Relaxed structures from a DFT study of acetylacetone (enol) adsorbed on bare rutile TiO2(110)

They can include metastable forms and reference structures, such as a clean host or a free molecule. Learned potentials proposed many of the starting structures, and made any amorphous part.

A slab (C5H20O80Ti36), relaxed in r2SCAN+rVV10 with the first 54 atoms held:
141
Lattice="10.9719 0 0 3.3121 10.4601 0 0 0 31" pbc="T T F"
H 0.693 0.504 5
H 3.074 2.247 5
H 5.455 3.991 5
H 7.835 5.734 5
H 10.216 7.477 5
H 12.597 9.221 5
H 6.201 1.511 5.433
O 2.484 1.582 5.391
O 4.865 3.325 5.391
H 8.581 3.255 5.433
H 10.962 4.998 5.433
O 7.245 5.068 5.391
H 2.371 6.741 5.433
O 9.626 6.812 5.391
H 4.751 8.485 5.433
O 12.007 8.555 5.391
H 7.132 10.228 5.433
O 3.415 10.299 5.391
O 6.676 0.872 6.001
O 9.057 2.615 6.001
O 11.438 4.358 6.001
O 2.846 6.102 6.001
O 5.227 7.845 6.001
O 7.608 9.588 6.001
Ti 0 0 7.27
Ti 5.486 0 7.27
O 9.032 0.152 7.27
O 4.321 1.591 7.27
Ti 2.381 1.743 7.27
Ti 7.867 1.743 7.27
O 11.413 1.895 7.27
O 6.701 3.335 7.27
Ti 4.761 3.487 7.27
Ti 10.247 3.487 7.27
O 2.821 3.639 7.27
O 9.082 5.078 7.27
Ti 1.656 5.23 7.27
Ti 7.142 5.23 7.27
O 5.202 5.382 7.27
O 11.463 6.821 7.27
Ti 4.037 6.973 7.27
Ti 9.523 6.973 7.27
O 7.583 7.125 7.27
O 2.871 8.565 7.27
Ti 6.417 8.717 7.27
Ti 11.903 8.717 7.27
O 9.963 8.869 7.27
O 5.252 10.308 7.27
O 6.676 0.872 8.538
O 9.057 2.615 8.538
O 11.438 4.358 8.538
O 2.846 6.102 8.538
O 5.227 7.845 8.538
O 7.608 9.588 8.538
O 2.393 1.722 9.323
O 4.769 3.463 9.304
O 7.164 5.219 9.299
O 9.542 6.96 9.302
O 11.929 8.706 9.299
O 3.352 10.458 9.315
Ti 5.975 4.311 10.438
O 8.644 0.696 10.541
Ti 1.243 0.845 10.543
Ti 3.581 2.558 10.499
O 4.812 5.921 10.538
Ti 8.369 6.065 10.463
O 7.195 7.664 10.544
Ti 10.762 7.814 10.452
O 9.578 9.41 10.54
Ti 13.156 9.572 10.454
O 4.744 1.025 10.57
O 11.022 2.439 10.565
O 7.118 2.77 10.551
O 2.429 4.181 10.55
O 9.5 4.517 10.552
O 11.883 6.262 10.552
O 3.294 8 10.56
O 5.675 9.741 10.584
Ti 6.707 0.838 10.673
Ti 9.085 2.585 10.669
Ti 11.467 4.328 10.67
Ti 2.879 6.071 10.671
Ti 5.258 7.811 10.678
Ti 7.642 9.553 10.681
O 4.787 3.493 11.829
O 7.156 5.222 11.837
O 9.538 6.967 11.84
O 11.909 8.71 11.83
O 2.408 1.744 11.88
O 3.306 10.44 11.853
O 6.711 0.847 12.526
O 9.057 2.609 12.518
O 11.446 4.366 12.519
O 2.866 6.081 12.523
O 5.258 7.797 12.526
O 7.654 9.548 12.527
Ti 4.779 3.479 13.615
Ti 7.16 5.218 13.626
Ti 9.54 6.959 13.629
Ti 11.923 8.701 13.616
Ti 3.318 10.445 13.676
Ti 2.419 1.724 13.767
O 4.351 1.625 13.906
O 11.438 1.849 13.863
O 2.891 3.609 13.931
O 2.845 8.562 13.917
O 5.245 10.307 13.87
O 9.064 0.085 13.966
Ti 7.872 1.743 13.983
O 6.699 3.365 13.962
Ti 10.267 3.471 13.98
O 9.074 5.103 13.964
Ti 1.671 5.229 13.978
O 5.259 5.331 13.978
O 11.448 6.841 13.963
Ti 4.058 6.961 14.004
O 7.634 7.069 13.976
Ti 6.443 8.695 13.991
O 10.009 8.806 13.981
Ti 8.825 10.438 14.007
O 6.706 0.858 15.078
O 9.091 2.584 15.064
O 11.478 4.314 15.062
O 2.862 6.078 15.073
O 5.235 7.851 15.071
O 7.608 9.596 15.07
H 1.275 0.394 15.914
O 2.283 1.64 15.926
O 0.335 0.051 16.061
H 2.884 4.121 16.526
H 8.739 0.375 16.555
C 1.732 2.36 16.824
C 10.75 0.896 16.933
C 2.478 3.532 17.349
C 9.413 0.494 17.406
C 11.439 2.005 17.356
H 3.323 3.158 17.935
H 12.798 9.985 17.907
H 1.856 4.166 17.975
H 8.996 1.234 18.083
H 10.977 2.653 18.085

A slab (C5H20O80Ti36), relaxed in r2SCAN+rVV10 with the first 54 atoms held:
141
Lattice="10.9719 0 0 3.3121 10.4601 0 0 0 31" pbc="T T F"
H 0.693 0.504 5
H 3.074 2.247 5
H 5.455 3.991 5
H 7.835 5.734 5
H 10.216 7.477 5
H 12.597 9.221 5
H 6.201 1.511 5.433
O 2.484 1.582 5.391
O 4.865 3.325 5.391
H 8.581 3.255 5.433
H 10.962 4.998 5.433
O 7.245 5.068 5.391
H 2.371 6.741 5.433
O 9.626 6.812 5.391
H 4.751 8.485 5.433
O 12.007 8.555 5.391
H 7.132 10.228 5.433
O 3.415 10.299 5.391
O 6.676 0.872 6.001
O 9.057 2.615 6.001
O 11.438 4.358 6.001
O 2.846 6.102 6.001
O 5.227 7.845 6.001
O 7.608 9.588 6.001
Ti 0 0 7.27
Ti 5.486 0 7.27
O 9.032 0.152 7.27
O 4.321 1.591 7.27
Ti 2.381 1.743 7.27
Ti 7.867 1.743 7.27
O 11.413 1.895 7.27
O 6.701 3.335 7.27
Ti 4.761 3.487 7.27
Ti 10.247 3.487 7.27
O 2.821 3.639 7.27
O 9.082 5.078 7.27
Ti 1.656 5.23 7.27
Ti 7.142 5.23 7.27
O 5.202 5.382 7.27
O 11.463 6.821 7.27
Ti 4.037 6.973 7.27
Ti 9.523 6.973 7.27
O 7.583 7.125 7.27
O 2.871 8.565 7.27
Ti 6.417 8.717 7.27
Ti 11.903 8.717 7.27
O 9.963 8.869 7.27
O 5.252 10.308 7.27
O 6.676 0.872 8.538
O 9.057 2.615 8.538
O 11.438 4.358 8.538
O 2.846 6.102 8.538
O 5.227 7.845 8.538
O 7.608 9.588 8.538
O 2.386 1.716 9.316
O 4.778 3.47 9.299
O 7.164 5.219 9.302
O 9.542 6.96 9.299
O 11.939 8.713 9.304
O 3.344 10.453 9.323
Ti 10.768 7.821 10.438
Ti 1.217 0.825 10.543
Ti 3.584 2.564 10.454
O 2.43 4.18 10.541
Ti 5.982 4.315 10.452
O 4.813 5.921 10.54
Ti 8.372 6.07 10.463
O 7.196 7.664 10.543
O 9.578 9.411 10.538
Ti 13.159 9.577 10.499
O 8.643 0.697 10.55
O 4.742 1.026 10.56
O 11.022 2.44 10.564
O 7.118 2.772 10.552
O 9.501 4.518 10.552
O 11.885 6.262 10.551
O 3.294 7.998 10.57
O 5.676 9.742 10.584
Ti 6.705 0.839 10.671
Ti 9.086 2.587 10.67
Ti 11.468 4.33 10.668
Ti 2.879 6.071 10.673
Ti 5.258 7.81 10.681
Ti 7.642 9.556 10.678
O 4.779 3.489 11.83
O 7.157 5.222 11.84
O 9.539 6.967 11.838
O 11.902 8.704 11.829
O 2.414 1.753 11.853
O 3.316 10.443 11.88
O 6.7 0.854 12.523
O 9.057 2.617 12.519
O 11.453 4.364 12.518
O 2.87 6.068 12.526
O 5.261 7.796 12.527
O 7.655 9.551 12.526
Ti 4.783 3.472 13.616
Ti 7.163 5.217 13.629
Ti 9.541 6.961 13.626
Ti 11.917 8.706 13.615
Ti 2.405 1.742 13.676
Ti 3.331 10.427 13.767
O 9.052 0.085 13.932
O 4.343 1.625 13.917
O 11.461 1.865 13.865
O 2.842 8.554 13.905
O 5.267 10.323 13.869
Ti 7.876 1.738 13.978
O 6.699 3.363 13.963
Ti 10.269 3.472 13.98
O 2.888 3.597 13.966
O 9.072 5.102 13.964
Ti 1.667 5.233 13.983
O 5.26 5.329 13.98
O 11.446 6.841 13.962
Ti 4.062 6.95 14.007
O 7.633 7.068 13.976
Ti 6.444 8.695 13.991
O 10.007 8.807 13.978
Ti 8.816 10.445 14.004
O 6.706 0.858 15.073
O 9.099 2.572 15.063
O 11.469 4.325 15.064
O 2.862 6.078 15.078
O 5.231 7.856 15.069
O 7.611 9.592 15.071
O 0.141 0.066 15.925
H 1.634 0.652 15.915
O 2.242 1.445 16.063
H 8.566 0.234 16.523
H 2.698 3.995 16.561
C 10.591 0.806 16.824
C 1.602 2.229 16.936
C 9.249 0.445 17.347
C 11.309 1.905 17.358
C 2.387 3.383 17.411
H 3.292 3.022 17.907
H 12.665 9.987 17.934
H 8.828 1.228 17.973
H 10.83 2.54 18.087
H 1.808 3.999 18.093

A slab (C5H20O80Ti36), relaxed in r2SCAN+rVV10 with the first 54 atoms held:
141
Lattice="10.9719 0 0 3.3121 10.4601 0 0 0 31" pbc="T T F"
H 0.693 0.504 5
H 3.074 2.247 5
H 5.455 3.991 5
H 7.835 5.734 5
H 10.216 7.477 5
H 12.597 9.221 5
H 6.201 1.511 5.433
O 2.484 1.582 5.391
O 4.865 3.325 5.391
H 8.581 3.255 5.433
H 10.962 4.998 5.433
O 7.245 5.068 5.391
H 2.371 6.741 5.433
O 9.626 6.812 5.391
H 4.751 8.485 5.433
O 12.007 8.555 5.391
H 7.132 10.228 5.433
O 3.415 10.299 5.391
O 6.676 0.872 6.001
O 9.057 2.615 6.001
O 11.438 4.358 6.001
O 2.846 6.102 6.001
O 5.227 7.845 6.001
O 7.608 9.588 6.001
Ti 0 0 7.27
Ti 5.486 0 7.27
O 9.032 0.152 7.27
O 4.321 1.591 7.27
Ti 2.381 1.743 7.27
Ti 7.867 1.743 7.27
O 11.413 1.895 7.27
O 6.701 3.335 7.27
Ti 4.761 3.487 7.27
Ti 10.247 3.487 7.27
O 2.821 3.639 7.27
O 9.082 5.078 7.27
Ti 1.656 5.23 7.27
Ti 7.142 5.23 7.27
O 5.202 5.382 7.27
O 11.463 6.821 7.27
Ti 4.037 6.973 7.27
Ti 9.523 6.973 7.27
O 7.583 7.125 7.27
O 2.871 8.565 7.27
Ti 6.417 8.717 7.27
Ti 11.903 8.717 7.27
O 9.963 8.869 7.27
O 5.252 10.308 7.27
O 6.676 0.872 8.538
O 9.057 2.615 8.538
O 11.438 4.358 8.538
O 2.846 6.102 8.538
O 5.227 7.845 8.538
O 7.608 9.588 8.538
O 2.393 1.722 9.323
O 4.769 3.463 9.304
O 7.164 5.219 9.299
O 9.542 6.96 9.302
O 11.929 8.707 9.299
O 3.352 10.459 9.315
Ti 5.973 4.313 10.438
O 8.644 0.696 10.541
Ti 1.241 0.848 10.543
Ti 3.578 2.563 10.499
O 4.812 5.921 10.538
Ti 8.366 6.069 10.463
O 7.196 7.664 10.543
Ti 10.76 7.818 10.452
O 9.578 9.41 10.54
Ti 13.154 9.575 10.454
O 4.744 1.025 10.57
O 11.022 2.44 10.565
O 7.118 2.77 10.551
O 2.429 4.181 10.55
O 9.5 4.517 10.552
O 11.883 6.262 10.552
O 3.294 8 10.561
O 5.674 9.741 10.584
Ti 6.705 0.841 10.673
Ti 9.084 2.587 10.669
Ti 11.465 4.332 10.67
Ti 2.877 6.074 10.672
Ti 5.257 7.812 10.678
Ti 7.641 9.557 10.681
O 4.787 3.494 11.829
O 7.156 5.222 11.838
O 9.539 6.967 11.84
O 11.909 8.71 11.83
O 2.408 1.744 11.88
O 3.306 10.441 11.853
O 6.712 0.847 12.526
O 9.057 2.609 12.519
O 11.446 4.366 12.519
O 2.867 6.081 12.523
O 5.258 7.796 12.526
O 7.654 9.548 12.527
Ti 4.779 3.479 13.615
Ti 7.161 5.218 13.626
Ti 9.541 6.958 13.63
Ti 11.924 8.7 13.616
Ti 3.318 10.446 13.676
Ti 2.42 1.723 13.767
O 4.352 1.625 13.905
O 11.439 1.849 13.865
O 2.891 3.609 13.932
O 2.845 8.562 13.917
O 5.245 10.307 13.869
O 9.064 0.085 13.966
Ti 7.873 1.742 13.983
O 6.7 3.365 13.962
Ti 10.267 3.471 13.98
O 9.074 5.103 13.965
Ti 1.671 5.228 13.979
O 5.26 5.331 13.978
O 11.448 6.841 13.963
Ti 4.058 6.961 14.005
O 7.634 7.069 13.977
Ti 6.443 8.694 13.991
O 10.009 8.806 13.981
Ti 8.825 10.438 14.007
O 6.706 0.858 15.078
O 9.091 2.584 15.064
O 11.478 4.313 15.063
O 2.862 6.078 15.073
O 5.235 7.852 15.071
O 7.607 9.597 15.069
H 1.278 0.39 15.915
O 2.288 1.638 15.924
O 0.338 0.051 16.064
H 2.906 4.111 16.521
H 8.742 0.391 16.563
C 1.741 2.359 16.823
C 10.758 0.897 16.938
C 2.489 3.531 17.344
C 9.421 0.498 17.413
C 11.449 2.005 17.359
H 3.326 3.156 17.942
H 12.803 9.983 17.904
H 1.866 4.174 17.961
H 9.011 1.232 18.099
H 10.99 2.654 18.088

A slab (C5H20O80Ti36), relaxed in r2SCAN+rVV10 with the first 54 atoms held:
141
Lattice="10.9719 0 0 3.3121 10.4601 0 0 0 31" pbc="T T F"
H 0.693 0.504 5
H 3.074 2.247 5
H 5.455 3.991 5
H 7.835 5.734 5
H 10.216 7.477 5
H 12.597 9.221 5
H 6.201 1.511 5.433
O 2.484 1.582 5.391
O 4.865 3.325 5.391
H 8.581 3.255 5.433
H 10.962 4.998 5.433
O 7.245 5.068 5.391
H 2.371 6.741 5.433
O 9.626 6.812 5.391
H 4.751 8.485 5.433
O 12.007 8.555 5.391
H 7.132 10.228 5.433
O 3.415 10.299 5.391
O 6.676 0.872 6.001
O 9.057 2.615 6.001
O 11.438 4.358 6.001
O 2.846 6.102 6.001
O 5.227 7.845 6.001
O 7.608 9.588 6.001
Ti 0 0 7.27
Ti 5.486 0 7.27
O 9.032 0.152 7.27
O 4.321 1.591 7.27
Ti 2.381 1.743 7.27
Ti 7.867 1.743 7.27
O 11.413 1.895 7.27
O 6.701 3.335 7.27
Ti 4.761 3.487 7.27
Ti 10.247 3.487 7.27
O 2.821 3.639 7.27
O 9.082 5.078 7.27
Ti 1.656 5.23 7.27
Ti 7.142 5.23 7.27
O 5.202 5.382 7.27
O 11.463 6.821 7.27
Ti 4.037 6.973 7.27
Ti 9.523 6.973 7.27
O 7.583 7.125 7.27
O 2.871 8.565 7.27
Ti 6.417 8.717 7.27
Ti 11.903 8.717 7.27
O 9.963 8.869 7.27
O 5.252 10.308 7.27
O 6.676 0.872 8.538
O 9.057 2.615 8.538
O 11.438 4.358 8.538
O 2.846 6.102 8.538
O 5.227 7.845 8.538
O 7.608 9.588 8.538
O 2.394 1.722 9.323
O 4.77 3.463 9.304
O 7.165 5.219 9.299
O 9.542 6.96 9.302
O 11.93 8.707 9.299
O 3.352 10.458 9.315
Ti 5.974 4.312 10.438
O 8.645 0.696 10.541
Ti 1.242 0.847 10.543
Ti 3.579 2.561 10.499
O 4.812 5.921 10.537
Ti 8.367 6.068 10.463
O 7.196 7.664 10.543
Ti 10.761 7.817 10.452
O 9.578 9.41 10.54
Ti 13.155 9.573 10.454
O 4.744 1.025 10.57
O 11.022 2.44 10.564
O 7.118 2.77 10.552
O 2.43 4.181 10.55
O 9.5 4.517 10.552
O 11.884 6.262 10.552
O 3.294 8 10.56
O 5.675 9.741 10.584
Ti 6.706 0.84 10.673
Ti 9.084 2.586 10.669
Ti 11.466 4.33 10.669
Ti 2.878 6.072 10.671
Ti 5.257 7.812 10.678
Ti 7.641 9.556 10.68
O 4.787 3.494 11.829
O 7.156 5.222 11.838
O 9.539 6.966 11.84
O 11.909 8.71 11.83
O 2.409 1.744 11.88
O 3.306 10.441 11.853
O 6.712 0.847 12.526
O 9.058 2.609 12.519
O 11.446 4.366 12.519
O 2.867 6.081 12.523
O 5.258 7.796 12.526
O 7.655 9.548 12.527
Ti 4.779 3.479 13.615
Ti 7.161 5.218 13.626
Ti 9.541 6.958 13.63
Ti 11.924 8.701 13.616
Ti 3.318 10.446 13.675
Ti 2.42 1.723 13.767
O 4.353 1.625 13.903
O 11.439 1.849 13.865
O 2.892 3.608 13.932
O 2.845 8.562 13.918
O 5.245 10.306 13.87
O 9.064 0.085 13.966
Ti 7.873 1.742 13.984
O 6.7 3.365 13.962
Ti 10.267 3.47 13.98
O 9.074 5.103 13.965
Ti 1.671 5.228 13.977
O 5.26 5.331 13.978
O 11.449 6.841 13.963
Ti 4.058 6.961 14.005
O 7.635 7.069 13.977
Ti 6.443 8.694 13.991
O 10.009 8.806 13.981
Ti 8.825 10.437 14.006
O 6.706 0.858 15.078
O 9.092 2.584 15.064
O 11.479 4.314 15.062
O 2.862 6.077 15.073
O 5.235 7.852 15.071
O 7.608 9.597 15.069
H 1.279 0.389 15.915
O 2.294 1.636 15.922
O 0.339 0.055 16.066
H 2.877 4.134 16.522
H 8.75 0.383 16.565
C 1.753 2.357 16.825
C 10.763 0.905 16.939
C 2.511 3.522 17.348
C 9.424 0.512 17.415
C 11.46 2.009 17.36
H 3.383 3.142 17.889
H 12.807 10.01 17.93
H 1.911 4.138 18.013
H 9.008 1.261 18.083
H 11.003 2.659 18.091

A slab (C5H20O80Ti36), relaxed in r2SCAN+rVV10 with the first 54 atoms held:
141
Lattice="10.9719 0 0 3.3121 10.4601 0 0 0 31" pbc="T T F"
H 0.693 0.504 5
H 3.074 2.247 5
H 5.455 3.991 5
H 7.835 5.734 5
H 10.216 7.477 5
H 12.597 9.221 5
H 6.201 1.511 5.433
O 2.484 1.582 5.391
O 4.865 3.325 5.391
H 8.581 3.255 5.433
H 10.962 4.998 5.433
O 7.245 5.068 5.391
H 2.371 6.741 5.433
O 9.626 6.812 5.391
H 4.751 8.485 5.433
O 12.007 8.555 5.391
H 7.132 10.228 5.433
O 3.415 10.299 5.391
O 6.676 0.872 6.001
O 9.057 2.615 6.001
O 11.438 4.358 6.001
O 2.846 6.102 6.001
O 5.227 7.845 6.001
O 7.608 9.588 6.001
Ti 0 0 7.27
Ti 5.486 0 7.27
O 9.032 0.152 7.27
O 4.321 1.591 7.27
Ti 2.381 1.743 7.27
Ti 7.867 1.743 7.27
O 11.413 1.895 7.27
O 6.701 3.335 7.27
Ti 4.761 3.487 7.27
Ti 10.247 3.487 7.27
O 2.821 3.639 7.27
O 9.082 5.078 7.27
Ti 1.656 5.23 7.27
Ti 7.142 5.23 7.27
O 5.202 5.382 7.27
O 11.463 6.821 7.27
Ti 4.037 6.973 7.27
Ti 9.523 6.973 7.27
O 7.583 7.125 7.27
O 2.871 8.565 7.27
Ti 6.417 8.717 7.27
Ti 11.903 8.717 7.27
O 9.963 8.869 7.27
O 5.252 10.308 7.27
O 6.676 0.872 8.538
O 9.057 2.615 8.538
O 11.438 4.358 8.538
O 2.846 6.102 8.538
O 5.227 7.845 8.538
O 7.608 9.588 8.538
O 0.034 0 9.292
O 2.424 1.751 9.32
O 4.759 3.461 9.324
O 7.142 5.209 9.293
O 9.541 6.968 9.293
O 11.921 8.708 9.294
Ti 8.322 6.067 10.422
Ti 13.149 9.593 10.428
O 8.648 0.702 10.529
Ti 1.278 0.908 10.483
O 11.014 2.448 10.544
Ti 5.911 4.29 10.498
O 9.492 4.512 10.53
O 4.799 5.933 10.546
O 11.883 6.268 10.535
O 7.186 7.667 10.535
Ti 10.738 7.828 10.46
O 3.291 8.002 10.537
O 9.575 9.412 10.536
O 4.75 1.018 10.587
Ti 9.074 2.6 10.594
O 7.132 2.764 10.553
O 2.425 4.198 10.576
Ti 2.871 6.088 10.596
O 5.678 9.737 10.557
Ti 6.697 0.85 10.662
Ti 3.599 2.602 10.651
Ti 11.448 4.351 10.684
Ti 5.247 7.836 10.665
Ti 7.626 9.572 10.657
O 7.175 5.237 11.816
O 9.539 6.964 11.83
O 11.917 8.714 11.833
O 3.313 10.438 11.816
O 2.374 1.717 11.865
O 4.803 3.492 11.872
O 6.729 0.835 12.523
O 9.081 2.613 12.513
O 11.403 4.395 12.519
O 2.838 6.135 12.511
O 5.236 7.833 12.528
O 7.642 9.537 12.522
Ti 7.158 5.216 13.596
Ti 9.547 6.956 13.616
Ti 11.912 8.722 13.62
Ti 3.336 10.453 13.595
O 4.316 1.597 13.821
Ti 2.395 1.744 13.843
O 2.832 3.631 13.78
O 11.399 1.848 13.879
O 6.734 3.376 13.891
Ti 10.162 3.415 13.883
Ti 4.765 3.507 13.881
Ti 1.76 5.303 13.857
O 5.277 5.384 13.89
O 5.213 10.304 13.901
O 9.063 0.099 13.96
Ti 7.847 1.702 13.972
O 9.094 5.105 13.961
O 11.455 6.839 13.96
Ti 4.081 7.01 13.995
O 7.643 7.079 13.966
O 2.85 8.592 13.968
Ti 6.456 8.698 13.972
O 10.009 8.815 13.972
Ti 8.792 10.448 13.97
O 2.882 6.057 15.036
O 6.656 0.889 15.065
O 9.065 2.604 15.05
O 11.498 4.298 15.115
O 5.254 7.853 15.081
O 7.599 9.61 15.064
O 2.403 1.844 15.818
O 4.716 3.421 15.812
H 11.941 3.729 15.757
H 5.411 9.808 16.702
C 2.991 1.265 16.802
C 5.035 2.691 16.812
H 7.133 2.979 16.754
C 4.234 1.657 17.302
C 2.242 0.143 17.44
C 6.323 3.036 17.485
H 1.25 0.496 17.731
H 6.269 4.071 17.831
H 4.617 1.102 18.146
H 6.544 2.378 18.322
H 6.07 10.195 18.305
